Relaxed structures from a DFT study of N on O's site in amorphous In-Ga-Zn oxide (In:Ga:Zn = 3:1:1)

They can include metastable forms and reference structures, such as a clean host or a free molecule. Learned potentials proposed many of the starting structures, and made any amorphous part.

A periodic cell (Ga14In42NO97Zn14, charge -1), relaxed in HSE06:
168
Lattice="12.9117 0 0 0 12.9117 0 0 0 12.9117" pbc="T T T"
O 2.447 5.49 0.064
O 10.632 3.045 0.173
O 12.237 5.902 0.283
O 10.089 7.927 0.265
In 12.126 1.707 0.523
O 2.107 8.286 0.465
O 8.038 12.429 0.739
O 10.927 12.735 0.655
O 8.974 5.622 0.823
O 4.913 9.022 0.819
In 6.027 11.194 0.866
Zn 8.595 9.043 0.991
O 3.788 11.588 1.121
O 0.811 0.546 1.171
In 3.618 7.023 1.312
O 11.997 9.574 1.255
In 4.042 0.916 1.414
In 7.096 1.442 1.359
In 0.885 5.192 1.467
Ga 7.133 6.006 1.506
In 12.768 11.566 1.485
O 3.007 2.816 1.682
In 9.252 3.685 1.658
In 10.898 6.47 1.708
O 5.289 5.815 1.834
Zn 0.867 8.671 1.944
O 5.818 0.049 2.192
In 9.541 12.438 2.325
O 7.434 7.678 2.443
O 9.273 10.23 2.37
O 8.96 1.673 2.51
O 5.771 2.797 2.5
O 10.806 4.597 2.628
O 0.171 6.962 2.67
Zn 2.703 11.454 2.732
O 7.746 4.691 2.801
O 2.707 5.698 2.796
N 1.14 10.436 2.822
In 4.149 4.177 2.858
In 5.601 8.643 2.895
O 6.358 10.528 2.98
In 1.49 2.066 3.089
Zn 11.007 9.677 3.063
O 2.962 0.421 3.198
O 12.239 1.775 3.19
O 3.631 8.295 3.178
O 11.345 11.766 3.208
O 0.735 4.088 3.287
O 10.207 7.497 3.374
Ga 6.66 3.712 3.894
Zn 8.075 10.301 3.897
Zn 6.214 12.347 3.95
In 11.761 3.681 4.156
In 1.303 6.052 4.316
In 8.377 7.327 4.32
O 8.258 12.243 4.272
Zn 9.173 2.034 4.403
O 3.187 2.9 4.471
In 12.189 0.114 4.604
O 5.25 4.59 4.742
O 11.814 9.078 4.762
In 0.767 9.98 4.822
O 7.3 2.304 4.897
Ga 11.338 7.344 4.865
O 1.162 0.959 5.111
O 12.181 5.759 5.095
O 5.678 8.288 5.094
In 3.389 0.918 5.25
O 9.95 3.583 5.34
In 3.615 8.541 5.271
O 7.624 5.8 5.378
O 1.634 7.839 5.444
O 8.261 9.144 5.415
O 5.056 12.657 5.395
O 10.433 0.896 5.483
O 2.696 10.444 5.517
Zn 5.775 6.331 5.725
O 12.784 11.532 5.972
O 12.444 3.071 6.192
In 3.554 4.074 6.196
O 10.013 7.239 6.186
In 9.141 12.373 6.177
O 1.664 5.07 6.316
O 3.944 6.248 6.53
Ga 0.871 1.96 6.641
In 9.059 5.07 6.646
Ga 7.042 2.135 6.675
Zn 6.538 9.061 6.823
Ga 9.587 8.935 6.907
O 10.077 10.766 6.914
O 2.665 2.109 7.03
Zn 10.58 2.45 6.971
In 12.605 5.05 7.025
O 7.623 0.379 7.243
O 5.356 1.748 7.269
Ga 2.587 10.553 7.371
In 5.438 12.466 7.447
O 7.952 3.425 7.537
In 2.153 7.052 7.461
O 6.078 7.211 7.634
O 3.404 8.899 7.608
O 3.301 12.219 7.685
O 10.822 4.411 7.836
In 12.022 10.861 7.773
O 0.137 6.859 7.909
O 5.915 10.53 7.923
O 4.583 4.191 8.057
O 8.255 9.027 8.179
O 0.374 1.293 8.303
O 1.045 10.216 8.34
O 10.081 1.166 8.369
Ga 4.808 6.012 8.419
O 11.02 8.989 8.547
O 8.726 5.769 8.614
In 2.297 0.736 8.817
Ga 5.038 2.613 8.883
In 7.401 7.357 9.214
In 8.089 0.714 9.344
Zn 7.406 4.286 9.275
O 3.31 6.753 9.275
Ga 10.149 4.758 9.528
Zn 4.017 8.646 9.508
O 12.008 11.786 9.625
O 5.966 12.814 9.561
In 11.674 1.019 9.735
In 12.193 7.472 9.673
O 3.749 1.789 9.843
O 6.11 5.691 9.818
O 6.666 2.512 9.858
In 9.533 9.759 9.851
In 6.356 10.767 10.03
O 8.358 11.541 10.156
O 5.844 8.749 10.339
O 11.193 3.315 10.407
In 0.845 10.618 10.443
O 2.223 12.391 10.48
O 0.707 6.082 10.572
O 10.872 6.104 10.59
O 8.666 8.04 10.67
O 8.79 4.365 10.835
O 2.605 9.251 10.794
O 9.372 1.098 11.015
In 4.426 0.235 11.141
O 12.556 8.904 11.135
O 12.777 1.018 11.502
In 2.253 7.104 11.459
In 12.394 4.662 11.57
Zn 5.328 5.625 11.631
Ga 9.466 2.838 11.678
O 10.251 10.373 11.727
O 5.011 11.2 11.696
Zn 6.226 2.774 11.81
O 4.663 3.87 11.839
In 9.063 6.457 11.869
O 4.311 7.192 12.037
Ga 1.393 0.158 12.15
In 9.416 12.194 12.103
Ga 5.948 8.347 12.252
O 2.929 1.183 12.44
Ga 11.353 9.138 12.52
O 1.128 11.214 12.53
In 2.794 3.382 12.564
O 6.902 6.698 12.574
O 5.585 1.129 12.696
In 3.145 10.068 12.716
O 7.217 9.712 12.767
O 7.908 2.841 12.909
O 0.653 3.424 12.886
